Relaxed structures from a DFT study of the bcc Mo(110) / D019 Al3Y(0001) junction

They can include metastable forms and reference structures, such as a clean host or a free molecule. Learned potentials proposed many of the starting structures, and made any amorphous part.

The stack (60 Al, 99 Mo and 20 Y atoms), relaxed in r2SCAN under constraints:
179
Lattice="10.9125 0 0 0.4548 12.7306 0 0 0 34" pbc="T T F"
Mo 0.864 1.273 6.5
Mo 3.592 1.273 6.5
Mo 6.32 1.273 6.5
Mo 9.048 1.273 6.5
Mo 2.592 3.819 6.5
Mo 5.32 3.819 6.5
Mo 8.048 3.819 6.5
Mo 10.776 3.819 6.5
Mo 1.591 6.365 6.5
Mo 4.32 6.365 6.5
Mo 7.048 6.365 6.5
Mo 9.776 6.365 6.5
Mo 0.591 8.911 6.5
Mo 3.319 8.911 6.5
Mo 6.047 8.911 6.5
Mo 8.776 8.911 6.5
Mo 2.319 11.458 6.5
Mo 5.047 11.458 6.5
Mo 7.775 11.458 6.5
Mo 10.503 11.458 6.5
Mo 0 0 8.733
Mo 2.728 0 8.733
Mo 5.456 0 8.733
Mo 8.184 0 8.733
Mo 1.728 2.546 8.733
Mo 4.456 2.546 8.733
Mo 7.184 2.546 8.733
Mo 9.912 2.546 8.733
Mo 0.728 5.092 8.733
Mo 3.456 5.092 8.733
Mo 6.184 5.092 8.733
Mo 8.912 5.092 8.733
Mo 2.455 7.638 8.733
Mo 5.183 7.638 8.733
Mo 7.912 7.638 8.733
Mo 10.64 7.638 8.733
Mo 1.455 10.184 8.733
Mo 4.183 10.184 8.733
Mo 6.911 10.184 8.733
Mo 9.639 10.184 8.733
Mo 0.855 1.28 10.957
Mo 3.588 1.278 10.965
Mo 6.321 1.279 10.965
Mo 9.045 1.272 10.972
Mo 2.596 3.82 10.966
Mo 5.323 3.816 10.979
Mo 8.038 3.81 10.997
Mo 10.764 3.822 10.968
Mo 1.586 6.367 10.966
Mo 4.325 6.365 10.965
Mo 7.051 6.356 10.973
Mo 9.767 6.36 10.973
Mo 0.588 8.907 10.966
Mo 3.322 8.921 10.957
Mo 6.049 8.912 10.969
Mo 8.776 8.906 10.97
Mo 2.315 11.463 10.962
Mo 5.055 11.47 10.968
Mo 7.778 11.458 10.954
Mo 10.503 11.456 10.961
Mo 2.729 0.008 13.183
Mo 5.47 0.019 13.204
Mo 8.19 0.013 13.181
Mo 4.469 2.537 13.222
Mo 9.895 2.543 13.213
Mo 1.71 2.555 13.156
Mo 0.71 5.101 13.194
Mo 3.451 5.092 13.19
Mo 6.188 5.078 13.225
Mo 8.901 5.095 13.206
Mo 2.465 7.643 13.168
Mo 5.19 7.632 13.163
Mo 7.914 7.633 13.218
Mo 10.639 7.643 13.228
Mo 1.453 10.192 13.182
Mo 4.173 10.22 13.177
Mo 6.904 10.186 13.17
Mo 9.643 10.177 13.173
Mo 0.473 12.72 13.198
Mo 7.168 2.533 13.296
Mo 3.552 1.216 15.345
Mo 0.926 1.333 15.346
Mo 10.672 3.778 15.301
Mo 6.023 8.93 15.342
Mo 3.322 9.007 15.303
Mo 7.814 11.491 15.28
Mo 2.571 3.851 15.363
Mo 1.626 6.303 15.418
Mo 7.068 6.324 15.375
Mo 4.334 6.386 15.351
Mo 0.556 8.806 15.372
Mo 8.737 9.002 15.413
Mo 10.617 11.422 15.387
Mo 5.094 11.548 15.366
Mo 9.088 1.125 15.502
Mo 7.94 3.658 15.498
Mo 5.211 3.833 15.504
Mo 9.763 6.34 15.505
Mo 2.309 11.509 15.487
Y 6.158 0.825 17.305
Al 2.972 7.76 17.451
Al 6.796 10.329 17.469
Al 0.117 0.321 17.564
Al 3.75 2.589 17.6
Al 3.524 5.201 17.61
Al 4.025 10.435 17.554
Al 9.119 11.843 17.631
Al 8.855 5.231 17.721
Al 8.861 2.302 17.807
Al 6.348 3.947 17.83
Al 0.503 6.791 17.794
Al 9.126 8.125 17.816
Y 0.792 3.642 17.949
Y 6.079 7.136 17.963
Y 0.893 9.994 17.983
Y 2.453 0.501 19.694
Al 5.514 11.463 19.882
Al 8.022 0.598 19.988
Al 10.468 1.831 20.049
Al 5.24 2.269 19.984
Al 10.82 11.912 20.043
Al 2.88 3.684 20.055
Al 5.204 5.028 20.097
Al 10.633 5.485 20.109
Al 8.288 6.879 20.125
Al 10.688 8.165 20.122
Al 3.063 10.082 20.103
Y 8.27 10.089 20.148
Y 2.646 6.866 20.226
Al 5.364 8.772 20.235
Y 8.045 3.767 20.277
Al 0.447 0.458 22.307
Al 3.537 2.227 22.281
Y 0.714 3.617 22.34
Y 0.919 10.005 22.326
Al 3.806 11.542 22.272
Y 6.068 0.451 22.377
Al 8.963 1.846 22.381
Al 5.913 3.603 22.386
Al 3.595 4.994 22.383
Al 9.124 5.541 22.42
Al 0.584 6.824 22.401
Y 6.253 6.805 22.407
Al 9.135 8.252 22.396
Al 3.779 8.757 22.402
Al 6.187 10.078 22.377
Al 9.356 11.9 22.358
Al 8.115 0.531 24.644
Y 2.453 0.559 24.644
Al 10.514 1.843 24.644
Al 5.137 2.289 24.644
Al 2.772 3.714 24.644
Y 8.023 3.741 24.644
Al 5.171 5.025 24.644
Al 10.707 5.472 24.644
Y 2.681 6.924 24.644
Al 8.342 6.896 24.644
Al 10.741 8.208 24.644
Al 5.365 8.655 24.644
Al 3 10.079 24.644
Y 8.251 10.107 24.644
Al 5.399 11.391 24.644
Al 10.935 11.837 24.644
Y 6.045 0.436 26.923
Al 0.383 0.463 26.923
Al 8.931 1.888 26.923
Al 3.554 2.334 26.923
Y 0.703 3.618 26.923
Al 5.953 3.646 26.923
Al 3.588 5.07 26.923
Al 9.124 5.517 26.923
Al 0.611 6.829 26.923
Y 6.272 6.801 26.923
Al 9.158 8.253 26.923
Al 3.782 8.7 26.923
Y 0.93 9.984 26.923
Al 6.181 10.011 26.923
Al 3.816 11.435 26.923
Al 9.352 11.882 26.923

The stack (60 Al, 98 Mo and 20 Y atoms), relaxed in r2SCAN under constraints:
178
Lattice="10.9125 0 0 0.4548 12.7306 0 0 0 34" pbc="T T F"
Mo 0.864 1.273 6.5
Mo 3.592 1.273 6.5
Mo 6.32 1.273 6.5
Mo 9.048 1.273 6.5
Mo 2.592 3.819 6.5
Mo 5.32 3.819 6.5
Mo 8.048 3.819 6.5
Mo 10.776 3.819 6.5
Mo 1.591 6.365 6.5
Mo 4.32 6.365 6.5
Mo 7.048 6.365 6.5
Mo 9.776 6.365 6.5
Mo 0.591 8.911 6.5
Mo 3.319 8.911 6.5
Mo 6.047 8.911 6.5
Mo 8.776 8.911 6.5
Mo 2.319 11.458 6.5
Mo 5.047 11.458 6.5
Mo 7.775 11.458 6.5
Mo 10.503 11.458 6.5
Mo 0 0 8.733
Mo 2.728 0 8.733
Mo 5.456 0 8.733
Mo 8.184 0 8.733
Mo 1.728 2.546 8.733
Mo 4.456 2.546 8.733
Mo 7.184 2.546 8.733
Mo 9.912 2.546 8.733
Mo 0.728 5.092 8.733
Mo 3.456 5.092 8.733
Mo 6.184 5.092 8.733
Mo 8.912 5.092 8.733
Mo 2.455 7.638 8.733
Mo 5.183 7.638 8.733
Mo 7.912 7.638 8.733
Mo 10.64 7.638 8.733
Mo 1.455 10.184 8.733
Mo 4.183 10.184 8.733
Mo 6.911 10.184 8.733
Mo 9.639 10.184 8.733
Mo 3.59 1.271 10.946
Mo 7.787 11.468 10.946
Mo 0.862 1.275 10.959
Mo 6.335 1.275 10.97
Mo 9.059 1.293 11.001
Mo 2.589 3.821 10.95
Mo 5.331 3.815 10.961
Mo 8.048 3.805 11.015
Mo 10.763 3.822 10.982
Mo 1.574 6.361 10.973
Mo 4.328 6.365 10.957
Mo 7.058 6.351 10.983
Mo 9.76 6.355 10.971
Mo 0.582 8.907 10.967
Mo 3.317 8.91 10.959
Mo 6.049 8.916 10.961
Mo 8.772 8.911 10.967
Mo 2.317 11.453 10.957
Mo 5.056 11.464 10.964
Mo 10.503 11.466 10.97
Mo 4.484 2.537 13.136
Mo 1.721 2.551 13.141
Mo 0.026 0.005 13.203
Mo 8.189 0.037 13.196
Mo 0.693 5.1 13.223
Mo 3.455 5.101 13.152
Mo 6.194 5.081 13.207
Mo 2.455 7.636 13.172
Mo 5.193 7.621 13.167
Mo 10.619 7.649 13.213
Mo 7.9 7.652 13.192
Mo 1.433 10.186 13.18
Mo 4.167 10.17 13.19
Mo 6.892 10.195 13.172
Mo 9.629 10.206 13.161
Mo 3.197 12.701 13.161
Mo 5.933 12.726 13.177
Mo 7.196 2.547 13.318
Mo 9.931 2.559 13.302
Mo 8.935 5.081 13.271
Mo 3.672 1.215 15.231
Mo 2.559 3.88 15.25
Mo 4.363 6.359 15.327
Mo 3.243 8.826 15.346
Mo 0.52 8.855 15.339
Mo 8.719 9.032 15.347
Mo 7.815 11.565 15.292
Mo 1.1 1.345 15.363
Mo 5.131 3.751 15.405
Mo 1.56 6.31 15.392
Mo 7.019 6.322 15.395
Mo 6.022 8.956 15.351
Mo 2.315 11.407 15.398
Mo 5.072 11.47 15.415
Mo 10.59 11.521 15.38
Mo 9.204 1.316 15.529
Mo 7.944 3.754 15.521
Mo 9.725 6.395 15.46
Y 5.993 1.03 17.31
Y 0.319 3.883 17.323
Al 3.315 2.618 17.533
Al 3.25 5.35 17.488
Al 6.766 10.466 17.475
Al 3.477 12.58 17.471
Al 0.116 0.62 17.62
Al 0.369 7.063 17.628
Al 4.071 9.914 17.556
Al 9.07 12.176 17.624
Al 6.14 4.266 17.689
Al 8.615 5.552 17.699
Al 8.615 2.438 17.836
Al 8.951 8.396 17.812
Y 0.817 10.263 17.929
Y 5.956 7.361 17.953
Y 2.588 7.42 19.833
Al 5.308 11.972 19.806
Al 4.93 2.65 19.913
Al 2.476 4.084 19.867
Al 10.528 5.686 19.931
Al 7.835 0.925 19.965
Al 10.309 2.303 19.973
Al 4.904 5.352 19.974
Al 10.576 8.433 20.024
Al 5.262 9.282 20.044
Al 2.94 10.638 20.016
Al 10.687 12.283 19.999
Y 2.196 1.013 20.072
Al 8.181 7.178 20.061
Y 8.154 10.449 20.127
Y 7.777 4.105 20.195
Al 3.347 2.766 22.245
Al 3.333 5.501 22.23
Al 0.521 7.154 22.241
Y 0.759 10.389 22.231
Al 0.17 0.867 22.297
Y 5.857 0.887 22.317
Al 8.749 2.255 22.307
Y 0.518 3.979 22.325
Al 5.679 4.053 22.309
Al 8.998 5.889 22.305
Y 6.078 7.216 22.253
Al 9.021 8.595 22.319
Al 3.612 9.135 22.269
Al 6.016 10.482 22.288
Al 3.674 11.887 22.267
Al 9.156 12.296 22.295
Al 7.935 0.939 24.558
Y 2.274 0.967 24.558
Al 10.334 2.25 24.558
Al 4.958 2.697 24.558
Al 2.593 4.121 24.558
Y 7.844 4.149 24.558
Al 4.992 5.433 24.558
Al 10.528 5.88 24.558
Y 2.501 7.332 24.558
Al 8.163 7.304 24.558
Al 10.562 8.616 24.558
Al 5.185 9.063 24.558
Al 2.82 10.487 24.558
Y 8.071 10.515 24.558
Al 5.219 11.798 24.558
Al 10.755 12.245 24.558
Y 5.866 0.843 26.836
Al 0.204 0.871 26.836
Al 8.751 2.295 26.836
Al 3.375 2.742 26.836
Y 0.523 4.026 26.836
Al 5.774 4.054 26.836
Al 3.409 5.478 26.836
Al 8.945 5.925 26.836
Al 0.431 7.237 26.836
Y 6.093 7.209 26.836
Al 8.979 8.661 26.836
Al 3.602 9.108 26.836
Y 0.75 10.391 26.836
Al 6.001 10.419 26.836
Al 3.636 11.843 26.836
Al 9.172 12.29 26.836

One of the parted halves (100 Mo atoms), relaxed in r2SCAN with the first 40 atoms held:
100
Lattice="10.9125 0 0 0.4548 12.7306 0 0 0 34" pbc="T T F"
Mo 0.864 1.273 6.5
Mo 3.592 1.273 6.5
Mo 6.32 1.273 6.5
Mo 9.048 1.273 6.5
Mo 2.592 3.819 6.5
Mo 5.32 3.819 6.5
Mo 8.048 3.819 6.5
Mo 10.776 3.819 6.5
Mo 1.591 6.365 6.5
Mo 4.32 6.365 6.5
Mo 7.048 6.365 6.5
Mo 9.776 6.365 6.5
Mo 0.591 8.911 6.5
Mo 3.319 8.911 6.5
Mo 6.047 8.911 6.5
Mo 8.776 8.911 6.5
Mo 2.319 11.458 6.5
Mo 5.047 11.458 6.5
Mo 7.775 11.458 6.5
Mo 10.503 11.458 6.5
Mo 0 0 8.733
Mo 2.728 0 8.733
Mo 5.456 0 8.733
Mo 8.184 0 8.733
Mo 1.728 2.546 8.733
Mo 4.456 2.546 8.733
Mo 7.184 2.546 8.733
Mo 9.912 2.546 8.733
Mo 0.728 5.092 8.733
Mo 3.456 5.092 8.733
Mo 6.184 5.092 8.733
Mo 8.912 5.092 8.733
Mo 2.455 7.638 8.733
Mo 5.183 7.638 8.733
Mo 7.912 7.638 8.733
Mo 10.64 7.638 8.733
Mo 1.455 10.184 8.733
Mo 4.183 10.184 8.733
Mo 6.911 10.184 8.733
Mo 9.639 10.184 8.733
Mo 0.864 1.273 10.968
Mo 3.592 1.273 10.968
Mo 6.321 1.273 10.968
Mo 9.048 1.273 10.968
Mo 2.592 3.819 10.968
Mo 5.32 3.819 10.968
Mo 8.048 3.819 10.968
Mo 10.776 3.819 10.968
Mo 1.592 6.365 10.968
Mo 4.32 6.365 10.968
Mo 7.048 6.365 10.968
Mo 9.776 6.365 10.968
Mo 0.592 8.911 10.968
Mo 3.32 8.911 10.968
Mo 6.047 8.911 10.968
Mo 8.776 8.911 10.968
Mo 2.319 11.458 10.968
Mo 5.047 11.458 10.968
Mo 7.776 11.457 10.968
Mo 10.503 11.457 10.968
Mo 0.001 -0.001 13.212
Mo 2.729 -0.001 13.212
Mo 5.456 0 13.212
Mo 8.185 0 13.212
Mo 1.728 2.546 13.212
Mo 4.456 2.545 13.212
Mo 7.185 2.546 13.212
Mo 9.912 2.546 13.212
Mo 0.728 5.092 13.212
Mo 3.456 5.092 13.212
Mo 6.184 5.092 13.212
Mo 8.912 5.092 13.212
Mo 2.456 7.638 13.212
Mo 5.184 7.638 13.212
Mo 7.912 7.638 13.212
Mo 10.641 7.638 13.212
Mo 1.455 10.184 13.212
Mo 4.184 10.184 13.212
Mo 6.912 10.184 13.212
Mo 9.64 10.184 13.212
Mo 0.864 1.273 15.343
Mo 3.593 1.272 15.344
Mo 6.321 1.272 15.344
Mo 9.048 1.274 15.344
Mo 2.592 3.82 15.344
Mo 5.32 3.819 15.344
Mo 8.048 3.819 15.344
Mo 10.778 3.818 15.344
Mo 1.592 6.365 15.344
Mo 4.32 6.365 15.344
Mo 7.049 6.364 15.344
Mo 9.776 6.365 15.343
Mo 0.592 8.91 15.344
Mo 3.32 8.91 15.344
Mo 6.047 8.911 15.344
Mo 8.775 8.911 15.344
Mo 2.319 11.457 15.344
Mo 5.047 11.457 15.344
Mo 7.777 11.457 15.344
Mo 10.505 11.457 15.344

One of the parted halves (60 Al and 20 Y atoms), relaxed in r2SCAN with the first 32 atoms held:
80
Lattice="10.9125 0 0 0.4548 12.7306 0 0 0 34" pbc="T T F"
Y 3.79 0.424 24.746
Al 9.451 0.396 24.746
Al 0.938 1.708 24.746
Al 6.473 2.155 24.746
Al 4.109 3.579 24.746
Y 9.359 3.607 24.746
Al 6.508 4.891 24.746
Al 1.131 5.338 24.746
Y 4.017 6.79 24.746
Al 9.679 6.762 24.746
Al 1.165 8.073 24.746
Al 6.701 8.52 24.746
Al 4.336 9.944 24.746
Y 9.587 9.972 24.746
Al 6.735 11.256 24.746
Al 1.358 11.703 24.746
Al 1.72 0.329 27.025
Y 7.381 0.301 27.025
Al 10.267 1.753 27.025
Al 4.891 2.2 27.025
Y 2.039 3.484 27.025
Al 7.29 3.512 27.025
Al 4.925 4.936 27.025
Al 10.46 5.383 27.025
Al 1.947 6.694 27.025
Y 7.609 6.666 27.025
Al 10.495 8.118 27.025
Al 5.118 8.565 27.025
Y 2.266 9.849 27.025
Al 7.517 9.877 27.025
Al 5.152 11.301 27.025
Al 10.688 11.748 27.025
Al 1.771 0.293 17.939
Al 10.23 1.781 17.93
Al 7.326 3.477 17.942
Al 4.88 4.965 17.931
Al 1.992 6.661 17.94
Al 10.452 8.156 17.929
Al 7.561 9.844 17.941
Al 5.108 11.341 17.927
Al 4.88 2.168 17.968
Al 10.457 5.364 17.971
Al 5.114 8.545 17.972
Al 10.686 11.721 17.97
Y 7.389 0.307 18.074
Y 2.044 3.49 18.072
Y 7.613 6.673 18.073
Y 2.274 9.855 18.072
Y 3.789 0.428 20.239
Al 9.455 0.403 20.24
Al 0.937 1.705 20.221
Al 6.477 2.156 20.246
Al 4.11 3.585 20.239
Y 9.358 3.61 20.228
Al 6.504 4.888 20.222
Al 1.138 5.34 20.247
Y 4.016 6.794 20.232
Al 9.681 6.77 20.24
Al 1.163 8.072 20.221
Al 6.707 8.523 20.248
Al 4.339 9.954 20.24
Y 9.586 9.977 20.235
Al 6.732 11.254 20.221
Al 1.366 11.704 20.246
Al 1.74 0.322 22.491
Y 7.382 0.298 22.489
Al 10.251 1.768 22.49
Al 4.883 2.182 22.494
Y 2.04 3.48 22.489
Al 7.312 3.504 22.491
Al 4.908 4.95 22.49
Al 10.451 5.363 22.493
Al 1.969 6.686 22.491
Y 7.61 6.663 22.488
Al 10.479 8.132 22.49
Al 5.109 8.546 22.494
Y 2.267 9.846 22.489
Al 7.538 9.869 22.491
Al 5.137 11.314 22.491
Al 10.679 11.73 22.494
